Relaxed structures: R-3m Sb(01-15) on P63/mmc MnBi(10-11)

1 cell of Sb(01-15) on 1 of MnBi(10-11), with [2-1-10] along [1-210]; the film is strained by −1.1% and −3.5% in the plane and +1.2% along its normal. The learned potential PET-MAD placed the film on the substrate, for up to three pairs of terminations. DFT then relaxed up to 6 Å on each side of the interface, with the rest of the substrate held and the rest of the film rigid, and the same atoms of each slab alone.

The slab of P63/mmc MnBi(10-11) alone (8 Bi and 8 Mn atoms), relaxed in r2SCAN+rVV10:
16
Lattice="4.28 0 0 -2.14 7.0506 0 0 0 25.6" pbc="T T F"
Bi 2.14 1.831 7.151
Mn 0 3.756 7.414
Bi 2.14 5.681 7.676
Mn 0 1.205 8.99
Bi 0 3.779 10.304
Mn 2.14 5.705 10.567
Bi 2.14 0.579 10.829
Mn 2.14 3.153 12.143
Bi 2.123 5.715 13.475
Mn 2.141 0.598 13.731
Bi 0.005 2.557 13.919
Mn -0.013 5.098 15.377
Bi 2.145 0.684 16.629
Mn 0.003 2.589 16.77
Bi 2.147 4.347 17.32
Mn 2.147 6.924 18.193

The strained slab of R-3m Sb(01-15) alone (12 Sb atoms), relaxed in r2SCAN+rVV10:
12
Lattice="4.28 0 0 -2.14 7.0506 0 0 0 24" pbc="T T F"
Sb 0.029 2.489 6.837
Sb 2.163 0.718 7.577
Sb 2.161 5.434 8.727
Sb 0.008 3.68 9.451
Sb 2.142 1.452 10.515
Sb 2.136 6.712 11.29
Sb 0.004 4.548 12.691
Sb 2.143 2.792 13.508
Sb 0.002 0.525 14.55
Sb 0.001 5.806 15.268
Sb 2.144 3.496 16.442
Sb 0.001 1.708 17.145

The interface (8 Bi, 8 Mn and 12 Sb atoms), relaxed in r2SCAN+rVV10:
28
Lattice="4.28 0 0 -2.14 7.0506 0 0 0 38.4" pbc="T T F"
Mn 0 6.307 7.282
Bi 2.14 1.831 8.596
Mn 0 3.756 8.858
Bi 2.14 5.681 9.121
Mn 0 1.205 10.435
Bi 0 3.779 11.749
Mn 2.14 5.705 12.011
Bi 2.14 0.579 12.274
Mn 2.14 3.153 13.588
Bi 2.132 5.701 14.94
Mn 2.141 0.59 15.144
Bi 0.007 2.516 15.427
Mn 0 5.073 16.819
Bi 2.121 0.63 17.977
Mn -0.006 2.498 18.278
Bi 2.143 4.431 18.665
Sb 0.008 1.608 20.906
Sb 0.001 6.822 21.482
Sb 2.142 4.601 22.674
Sb -0.017 2.867 23.491
Sb 2.136 0.604 24.472
Sb 2.125 5.881 25.268
Sb -0.014 3.724 26.672
Sb 2.125 1.967 27.489
Sb 2.124 6.751 28.531
Sb -0.017 4.982 29.249
Sb 2.126 2.672 30.423
Sb -0.017 0.884 31.126

The slab of P63/mmc MnBi(10-11) alone (8 Bi and 8 Mn atoms), relaxed in r2SCAN+rVV10:
16
Lattice="4.28 0 0 -2.14 7.0506 0 0 0 25.6" pbc="T T F"
Mn 0 6.307 7.151
Bi 2.14 1.831 8.464
Mn 0 3.756 8.727
Bi 2.14 5.681 8.99
Mn 0 1.205 10.304
Bi 0 3.779 11.618
Mn 2.14 5.705 11.88
Bi 2.14 0.579 12.143
Mn 2.14 3.153 13.457
Bi 2.143 5.726 14.785
Mn 2.141 0.608 15.096
Bi 0.006 2.534 15.229
Mn 0.01 5.098 16.677
Bi 2.145 0.635 17.963
Mn 0.012 2.45 18.039
Bi 2.156 4.326 18.442
